Relaxed structures: amorphous Ag24Ge5Sb5Se66

A learned potential made each cell by melting and quenching, and DFT then relaxed it at 0 K.

A cell of the glass, with its volume free (Ag23Ge5Sb5Se64), relaxed in r2SCAN+rVV10:
97
Lattice="13.457 0 0 0 13.457 0 0 0 13.457" pbc="T T T"
Se 4.744 11.449 0.136
Se 3.421 1.429 0.267
Se 1.425 7.521 0.368
Se 6.962 10.68 0.378
Ag 12.192 6.768 0.511
Ag 3.269 9.397 0.572
Sb 13.253 2.436 0.679
Se 10.573 8.904 0.708
Se 11.403 4.29 0.881
Se 6.965 0.751 1.411
Se 5.269 7.931 1.367
Sb 9.472 1.615 2.04
Se 5.063 4.352 2.047
Ge 3.288 2.859 2.143
Se 1.312 4.144 2.151
Se 1.13 13.025 2.385
Ag 12.324 11.846 2.584
Se 7.832 5.167 2.92
Sb 3.747 6.506 2.862
Se 11.131 9.492 2.972
Se 9.583 6.668 3.263
Se 0.759 8.75 3.308
Se 9.974 12.968 3.406
Ag 6.144 9.241 3.46
Ag 3.201 12.197 3.602
Se 13.237 1.186 3.677
Se 9.018 10.251 3.726
Se 2.937 9.519 3.754
Se 5.757 11.758 3.965
Ag 6.768 1.031 4.069
Se 3.658 1.625 4.218
Se 11.425 3.172 4.372
Ag 11.695 5.732 4.617
Se 7.84 3.533 4.68
Se 8.424 8.198 4.915
Ag 5.266 3.691 5.031
Se 5.316 6.594 4.977
Se 0.259 7.311 5.083
Ge 1.464 1.979 5.229
Se 13.135 10.92 5.364
Ag 9.285 0.651 5.628
Ag 2.281 10.835 6.111
Se 1.154 3.999 6.323
Ge 6.123 11.759 6.31
Se 3.51 6.623 6.527
Se 10.759 2.617 6.566
Ag 12.312 8.763 6.692
Se 6.902 0.531 6.754
Ag 9.109 4.614 6.802
Se 12.228 12.546 6.757
Se 7.52 9.964 6.927
Se 1.662 0.486 7.131
Se 10.059 11.673 7.142
Se 10.931 6.505 7.208
Se 4.311 3.742 7.525
Se 3.758 8.754 7.48
Ag 4.299 1.077 7.653
Se 7.224 6.083 7.723
Se 4.172 11.851 7.658
Sb 13.369 2.208 8.3
Ag 1.343 9.157 8.382
Se 10.671 9.773 8.436
Se 1.188 6.414 8.548
Ag 6.248 8.49 8.588
Se 6.381 4.14 8.665
Sb 12.416 5.211 8.843
Se 0.117 11.152 9.412
Se 11.549 0.442 9.713
Ag 2.812 4.61 9.702
Se 9.94 2.141 9.812
Se 5.134 1.31 10.335
Se 7.642 11.675 10.268
Se 2.131 12.077 10.35
Se 1.592 2.266 10.425
Ag 7.752 1.137 10.847
Ag 3.378 9.872 10.819
Ag 11.15 10.829 10.784
Se 5.377 8.312 10.992
Se 12.802 8.319 10.962
Se 11.559 6.312 11.088
Ag 5.102 12.275 11.099
Se 8.371 4.718 11.314
Se 9.068 8.355 11.341
Se 1.517 7.456 11.423
Ge 7.148 9.773 11.607
Se 0.152 3.644 11.735
Se 4.389 4.926 11.806
Ag 10.459 3.297 12.085
Ag 9.188 12.516 12.175
Ge 4.864 2.69 12.27
Se 1.493 12.584 12.621
Se 8.228 6.542 12.681
Se 7.138 2.548 13.243
Ag 2.239 5.013 13.232
Se 10.735 0.875 13.306
Se 1.011 10.475 13.43
Se 11.194 11.104 13.364

A cell of the glass, with its volume free (Ag25Ge5Sb5Se68), relaxed in r2SCAN+rVV10:
103
Lattice="13.7405 0 0 0 13.7405 0 0 0 13.7405" pbc="T T T"
Se 1.403 8.478 0.22
Ag 0.284 0.299 0.366
Ag 6.215 2.101 0.39
Se 11.766 3.387 0.418
Se 9.016 11.145 0.833
Se 3.636 13.243 0.868
Se 0.34 2.799 1.062
Se 3.769 1.849 1.154
Se 6.95 7.48 1.269
Ag 12.9 9.784 1.273
Se 3.855 4.961 1.369
Se 3.371 8.421 1.453
Se 10.574 1.782 1.613
Ag 8.182 0.191 1.684
Se 7.575 3.845 1.839
Ag 6.452 10.038 1.8
Ag 11.298 12.155 1.864
Se 9.112 7.041 2.249
Se 0.151 12.165 2.188
Ge 5.872 5.558 2.35
Ag 10.121 9.463 2.53
Se 6.11 12.5 2.743
Se 12.209 5.799 2.819
Se 3.539 10.274 2.964
Ag 2.807 6.236 3.349
Se 6.908 2.294 3.53
Ag 1.028 10.106 3.591
Se 12.829 1.035 3.742
Se 2.64 1.179 3.89
Se 10.639 4.464 4.012
Se 9.751 13.096 3.974
Se 12.225 9.611 4.063
Ag 5.259 8.76 4.336
Ge 12.939 7.397 4.489
Ge 7.696 12.06 4.465
Se 5.711 6.11 4.613
Se 7.839 9.701 4.602
Ag 4.265 12.876 4.568
Se 3.564 3.382 4.701
Ag 8.414 6.362 4.673
Se 1.527 7.828 4.884
Ge 12.207 2.935 5.024
Se 8.555 2.365 5.225
Se 0.398 4.434 5.215
Se 0.822 0.495 5.31
Ag 5.268 10.81 6.474
Se 6.826 12.949 6.481
Se 2.781 11.986 6.557
Se 12.19 6.801 6.697
Se 10.378 8.325 6.676
Se 3.471 3.358 6.946
Se 7.473 3.485 7.014
Se 12.295 12.216 6.968
Se 11.401 2.206 7.11
Se 4.258 8.411 7.052
Sb 9.699 13.31 7.09
Se 8.62 5.541 7.176
Ag 7.705 9.291 7.257
Se 1.126 4.269 7.403
Ag 1.833 7.022 7.459
Ag 11.024 4.68 7.832
Ge 11.411 10.186 7.818
Ag 13.695 1.322 7.876
Se 6.182 7.25 7.866
Sb 3.787 0.113 8.166
Ag 3.125 10.172 8.598
Se 9.26 10.984 8.58
Se 13.327 9.065 8.898
Se 1.58 0.221 9.492
Se 5.038 11.989 9.548
Se 0.823 11.007 9.597
Ag 12.374 12.968 9.559
Se 9.624 13.677 9.816
Se 6.537 4.424 9.998
Ag 7.127 8.268 10.028
Se 1.991 6.679 10.126
Se 12.314 4.85 10.187
Sb 9.384 4.85 10.335
Se 9.722 7.522 10.276
Se 12.755 2.571 10.695
Se 3.231 8.516 10.757
Se 4.492 1.772 11.076
Se 9.668 1.96 11.078
Ag 12.306 8.348 11.116
Ag 7.036 2.186 11.172
Se 1.405 2.528 11.217
Se 7.223 10.493 11.366
Se 5.091 5.104 11.845
Se 5.256 7.372 11.98
Sb 4.824 13.053 12.006
Ag 0.169 6.229 12.059
Ag 1.433 10.292 12.101
Se 12.414 13.153 12.194
Se 9.701 10.592 12.365
Se 12.343 10.768 12.473
Se 2.238 12.835 12.608
Se 7.386 0.244 12.758
Se 9.133 4.839 12.936
Se 5.491 10.443 12.911
Sb 9.526 7.468 12.957
Se 1.368 4.095 13.08
Ag 10.181 0.134 13.344
Se 12.08 7.487 13.543

A cell of the glass, with its volume free (Ag23Ge5Sb5Se64), relaxed in r2SCAN+rVV10:
97
Lattice="13.4972 0 0 0 13.4972 0 0 0 13.4972" pbc="T T T"
Se 11.214 4.557 0.439
Se 1.887 3.551 0.496
Ag 10.71 11.571 0.516
Ag 0.274 5.684 0.623
Se 6.619 7.809 0.644
Se 4.931 4.515 0.759
Se 2.952 8.778 0.839
Se 13.354 11.414 0.883
Se 10.84 0.685 1.034
Sb 0.077 0.5 1.203
Se 4.213 1.611 1.494
Se 6.825 5.631 1.648
Se 12.762 8.043 1.73
Se 3.104 12.965 1.665
Se 6.407 0.617 1.819
Ag 6.624 11.452 1.786
Ag 8.104 2.875 2.35
Se 5.901 9.066 2.433
Ge 1.417 8.339 2.565
Se 12.025 3.839 2.681
Se 10.373 10.423 3.142
Se 4.1 6.156 3.488
Se 1.724 6.216 3.61
Se 9.36 6.563 3.637
Se 8.577 11.97 3.583
Ag 12.084 6.425 3.733
Ag 10.244 0.578 3.761
Se 1.221 3.032 3.84
Ag 3.807 3.19 3.824
Se 1.783 10.353 3.809
Se 10.118 3.236 4.012
Se 12.769 13.235 4.03
Se 8.841 8.766 4.175
Se 6.375 3.385 4.446
Ag 7.56 0.893 4.465
Ag 12.65 10.787 4.841
Se 4.836 13.344 4.936
Se 0.567 1.351 5.321
Ag 7.405 5.51 5.406
Se 5.317 9.558 5.413
Se 5.077 7.049 5.471
Se 12.179 8.412 5.736
Ge 2.995 9.821 5.807
Ag 10.308 5.33 5.98
Ag 6.664 11.983 6.025
Sb 5.382 1.841 6.465
Ag 12.028 2.561 6.713
Se 3.267 3.484 6.748
Se 2.282 7.724 6.696
Ag 9.895 9.127 6.756
Se 10.572 0.397 6.868
Se 8.519 1.578 6.905
Se 2.622 11.789 7.005
Se 12.633 4.978 7.137
Se 8.444 6.741 7.45
Se 0.173 8.292 7.598
Se 8.351 10.997 7.66
Sb 0.165 11.324 7.796
Se 4.703 4.953 7.968
Se 0.308 0.398 8.453
Ag 7.211 13.471 8.529
Se 6.681 9.767 8.849
Se 6.381 3.616 9.119
Ge 11.715 5.494 9.244
Ge 8.064 5.388 9.31
Sb 11.349 0.458 9.421
Se 4.079 0.476 9.486
Se 10.852 7.766 9.627
Se 9.961 3.939 9.73
Se 3.59 7.478 9.65
Se 11.273 11.371 9.762
Se 1.479 3.892 9.91
Ag 5.426 11.794 9.854
Se 3.362 9.796 10.031
Se 1.027 10.304 10.239
Ag 2.022 12.727 10.607
Se 8.478 0.519 10.733
Se 13.466 5.415 10.908
Ag 7.814 9.227 11.04
Se 7.222 6.515 11.178
Se 4.202 1.749 11.526
Ag 9.229 11.681 11.456
Ag 5.709 4.052 11.77
Se 3.98 6.614 11.82
Se 11.839 8.143 11.789
Ge 1.9 2.591 11.879
Ag 12.604 11.323 11.94
Se 0.325 0.791 11.976
Sb 10.526 2.285 12.494
Se 5.75 11.729 12.635
Se 1.908 7.393 12.712
Ag 7.041 0.551 12.839
Se 3.412 11.963 13.036
Ag 8.826 5.563 13.123
Se 8.108 2.945 13.209
Se 8.79 9.982 13.32
Se 10.133 7.923 13.382

A cell of the glass, with its volume free (Ag25Ge5Sb5Se68), relaxed in r2SCAN+rVV10:
103
Lattice="13.7163 0 0 0 13.7163 0 0 0 13.7163" pbc="T T T"
Se 10.801 7.574 0.052
Se 7.211 6.49 0.154
Sb 5.676 8.626 0.224
Se 0.738 0.297 0.53
Se 11.857 3.42 0.523
Ag 3.519 0.116 0.718
Ag 8.506 0.051 0.732
Se 4.686 3.548 0.691
Se 10.896 12.757 0.781
Ag 6.01 1.38 1.086
Se 4.253 11.239 1.111
Se 9.536 3.321 1.172
Se 2.457 5.451 1.366
Se 13.501 10.246 1.386
Ag 12.206 5.838 1.512
Ag 9.297 5.95 1.753
Se 1.242 2.207 2.174
Se 0.855 6.954 2.2
Se 4.658 7.606 2.408
Se 7.791 9.97 2.423
Se 6.245 3.953 2.451
Se 11.698 9.484 2.658
Ge 6.021 11.543 2.7
Ag 0.455 12.526 2.717
Se 11.599 13.475 2.9
Ag 12.239 2.311 3.018
Se 7.05 13.655 2.99
Se 2.729 0.624 3.119
Sb 3.067 9.662 3.143
Ag 9.716 11.542 3.38
Ag 6.733 6.342 3.588
Ag 4.979 1.928 3.805
Se 12.264 4.768 4.074
Se 9.363 7.076 4.06
Se 12.738 8.476 4.553
Se 4.728 11.055 4.637
Se 2.732 3.99 4.764
Ag 7.441 8.915 4.763
Ag 0.776 5.876 4.863
Se 0.891 11.403 5.032
Se 9.532 1.895 5.282
Se 10.501 5.504 5.442
Se 2.364 7.91 5.416
Se 13.653 1.449 5.55
Ag 5.009 4.867 5.583
Se 8.004 3.604 5.73
Se 9.716 12.291 5.992
Se 6.039 2.356 6.188
Se 6.268 6.989 6.309
Se 12.492 10.001 6.351
Se 3.286 0.383 6.477
Sb 7.083 12.793 6.491
Ge 1.036 13.251 6.493
Sb 2.019 2.817 6.908
Ge 4.189 7.973 6.916
Se 7.093 10.18 7.028
Ag 12.261 2.714 7.272
Ag 1.21 9.696 7.404
Se 9.999 1.074 7.528
Se 10.646 8.677 7.46
Se 0.517 5.616 7.639
Se 3.809 10.224 7.657
Sb 9.335 10.815 8.246
Se 12.176 4.914 8.564
Se 0.257 12.499 8.566
Se 4.452 3.123 8.745
Ag 4.419 0.273 8.861
Se 9.291 2.98 8.942
Se 4.022 6.559 8.857
Se 6.979 13.156 9.106
Ag 12.397 0.628 9.294
Ag 6.774 2.075 9.647
Ag 11.739 7.687 9.653
Se 0.593 8.393 9.722
Ag 1.787 5.918 10.066
Se 7.034 4.997 10.301
Se 3.415 10.338 10.29
Se 1.235 2.061 10.412
Ge 4.573 8.185 10.522
Se 10.686 2.01 10.643
Se 6.882 8.813 10.6
Se 3.101 3.555 10.679
Se 2.452 13.652 10.653
Se 11.03 12.183 10.777
Ag 5.353 11.941 11.056
Se 10.292 9.982 11.169
Ag 12.036 4.116 11.363
Ag 8.972 13.579 11.369
Se 10.303 6.575 11.65
Ge 7.823 6.789 11.553
Se 0.136 9.751 11.601
Se 4.258 0.559 12.055
Se 0.216 5.758 12.117
Ag 5.264 4.869 12.25
Se 7.354 1.618 12.44
Se 3.792 7.174 12.5
Se 2.239 10.469 12.52
Se 7.393 11.86 12.734
Se 8.443 3.666 12.765
Se 12.648 13.647 12.858
Se 8.96 10.118 13.153
Se 1.207 4.111 13.558
Ag 13.628 8 13.616

A cell of the glass, with its volume free (Ag23Ge5Sb5Se64), relaxed in r2SCAN+rVV10:
97
Lattice="13.5386 0 0 0 13.5386 0 0 0 13.5386" pbc="T T T"
Se 11.729 8.514 0.049
Se 1.737 3.421 0.335
Se 6.064 3.611 0.513
Se 13.362 10.194 0.512
Sb 2.809 7.587 1.203
Ag 2.489 11.726 1.177
Se 8.928 6.794 1.406
Se 5.7 0.278 1.521
Se 9.85 1.072 1.485
Se 3.617 1.302 1.614
Ag 6.337 5.901 1.58
Sb 9.719 9.254 1.583
Se 5.401 8.32 1.705
Se 13.245 6.413 1.831
Se 5.169 11.542 2.045
Se 3.289 5.335 2.48
Se 9.608 3.238 2.551
Ge 0.351 10.058 2.845
Ag 7.03 3.325 3.007
Se 0.892 12.311 3.087
Ag 10.447 6.038 3.246
Se 8.599 12.298 3.199
Se 12.992 1.818 3.281
Se 10.962 13.463 3.309
Se 2.252 8.771 3.508
Se 0.628 5.176 3.631
Se 3.238 1.959 3.925
Se 12.15 8.81 3.947
Ag 6.798 0.558 4.119
Ag 5.312 5.453 4.293
Se 5.148 11.732 4.434
Se 7.939 5.829 4.563
Se 8.462 10.467 4.749
Se 5.275 2.663 4.81
Sb 11.105 2.667 4.788
Ag 2.794 12.763 4.898
Se 12.039 5.163 4.983
Ag 2.768 6.337 5.294
Ge 10.767 10.1 5.415
Ag 0.613 1.198 5.468
Se 4.963 7.865 5.769
Ag 3.503 10.14 5.788
Se 11.889 12.11 5.849
Se 1.982 3.987 6.368
Ag 9.915 0.028 6.626
Se 7.428 0.482 6.675
Se 8.094 5.918 6.882
Se 10.164 8.391 6.887
Ag 12.229 6.949 7.206
Se 1.239 7.379 7.234
Se 1.284 9.79 7.204
Ag 7.908 11.481 7.216
Se 9.263 3.906 7.303
Se 1.651 13.309 7.26
Se 12.956 2.716 7.684
Se 5.389 4.819 7.871
Se 5.308 10.826 7.896
Se 5.074 7.188 8.044
Ag 12.779 12.985 8.217
Se 3.267 3.684 8.304
Se 11.065 1.514 8.57
Se 7.185 2.024 8.642
Se 12.667 4.874 8.846
Ag 11.24 9.231 9.115
Ag 2.651 0.878 9.332
Se 4.522 12.525 9.34
Se 8.857 10.478 9.448
Ag 2.676 7.179 9.477
Se 1.885 10.069 9.511
Ag 6.274 9.238 9.744
Sb 10.187 4.261 9.784
Sb 9.345 12.911 10.099
Ge 6.015 0.701 10.235
Se 9.663 6.831 10.18
Ag 1.697 4.495 10.289
Se 0.557 1.972 10.547
Se 7.207 4.009 10.649
Se 13.261 9.854 10.554
Se 13.081 12.33 10.749
Ag 12.122 7.008 10.781
Se 4.109 1.568 11.349
Ag 4.435 4.102 11.573
Se 6.377 7.266 11.57
Se 4.05 6.631 11.693
Se 0.849 6.498 11.791
Se 7.488 13.338 11.864
Se 5.032 10.862 12.148
Se 11.124 12.513 12.073
Se 2.798 10.279 12.639
Se 11.505 3.94 12.717
Ag 9.761 6.014 12.67
Se 8.076 3.575 12.782
Se 0.897 1.429 12.856
Se 8.438 10.008 12.974
Ge 6.27 9.096 13.148
Ag 11.786 1.349 13.206
Ge 13.474 4.958 13.405

A cell of the glass, with its volume free (Ag25Ge5Sb5Se68), relaxed in r2SCAN+rVV10:
103
Lattice="13.7043 0 0 0 13.7043 0 0 0 13.7043" pbc="T T T"
Se 7.693 2.462 0.04
Se 3.503 6.995 0.121
Ag 10.668 4.594 0.162
Se 12.368 12.693 0.168
Se 5.071 11.288 0.304
Se 10.017 2.108 0.472
Se 11.168 10.609 0.589
Ag 1.104 1.318 0.742
Ag 13.631 7.444 0.733
Se 2.164 8.839 0.673
Se 0.85 12.199 0.754
Se 13.126 3.358 1.18
Ag 7.246 0.243 1.305
Se 1.166 4.981 1.277
Se 5.483 7.677 1.318
Ag 8.568 10.131 1.4
Ag 3.892 1.054 1.662
Se 4.819 3.633 1.874
Se 6.593 11.636 2.111
Se 12.606 9.463 2.199
Se 9.758 0.018 2.743
Se 9.363 5.12 2.69
Ag 7.171 2.669 2.769
Ag 2.742 4.631 3.233
Se 12.245 2.903 3.349
Se 11.504 6.071 3.315
Sb 10.382 8.474 3.348
Se 3.182 11.44 3.254
Sb 12.334 0.291 3.387
Ag 2.669 8.935 3.374
Se 1.901 0.93 3.464
Ag 0.526 11.38 3.451
Sb 6.113 6.166 3.646
Se 5.458 0.758 3.909
Se 9.547 11.665 3.914
Se 7.133 8.549 4.174
Se 0.397 7.671 4.276
Se 3.772 6.695 4.412
Se 8.78 3.709 4.535
Se 2.291 2.72 4.931
Ag 5.158 11.908 4.863
Ag 2.383 12.729 5.347
Se 4.726 2.381 5.37
Se 11.998 0.647 5.946
Se 13.149 11.309 5.892
Se 10.717 8.521 6.018
Ge 13.123 8.955 5.971
Se 8.294 0.435 6.206
Ag 10.773 3.053 6.189
Ag 11.398 5.916 6.165
Ge 6.177 9.107 6.284
Se 13.328 4.158 6.422
Se 7.593 5.784 6.396
Sb 10.252 12.341 6.397
Ag 1.362 6.274 6.487
Se 3.731 8.992 6.483
Se 6.98 11.278 6.57
Se 3.53 4.845 7.131
Se 3.449 11.195 7.214
Se 1.534 0.467 7.37
Sb 6.782 3.803 8.01
Se 6.893 7.554 7.976
Se 0.501 8.507 8.044
Se 3.719 0.863 8.065
Ag 0.806 11.452 8.252
Ge 8.62 0.915 8.474
Se 9.288 3.215 8.488
Se 0.135 3.48 8.685
Ag 4.373 7.033 8.776
Se 11.097 6.022 8.962
Ge 2.482 4.072 9.059
Ag 11.655 8.692 9.099
Se 10.764 0.096 9.166
Se 9.397 10.056 9.225
Ag 6.431 11.528 9.177
Ag 0.026 6.193 9.382
Se 6.678 0.413 9.647
Se 3.565 2.159 10.09
Se 2.505 12.001 10.226
Se 6.531 5.007 10.366
Se 5.34 9.456 10.363
Ge 10.348 11.761 10.428
Se 2.785 5.867 10.623
Se 9.633 6.788 10.571
Se 12.796 11.645 10.708
Ag 1.44 8.2 10.937
Se 3.252 10.088 11.333
Se 0.727 2.13 11.535
Se 8.6 4.804 11.502
Se 12.883 9.459 11.472
Se 12.174 3.088 11.551
Ag 7.082 10.651 11.924
Se 10.691 1.355 11.956
Se 13.386 6.157 12.034
Ag 7.238 0.324 12.157
Ag 2.012 13.494 12.322
Se 9.19 12.185 12.468
Ag 2.364 3.632 12.857
Se 11.34 6.833 12.949
Se 8.453 8.536 13.068
Se 4.611 13.486 13.216
Se 4.893 3.913 13.251
Se 7.14 6.658 13.636
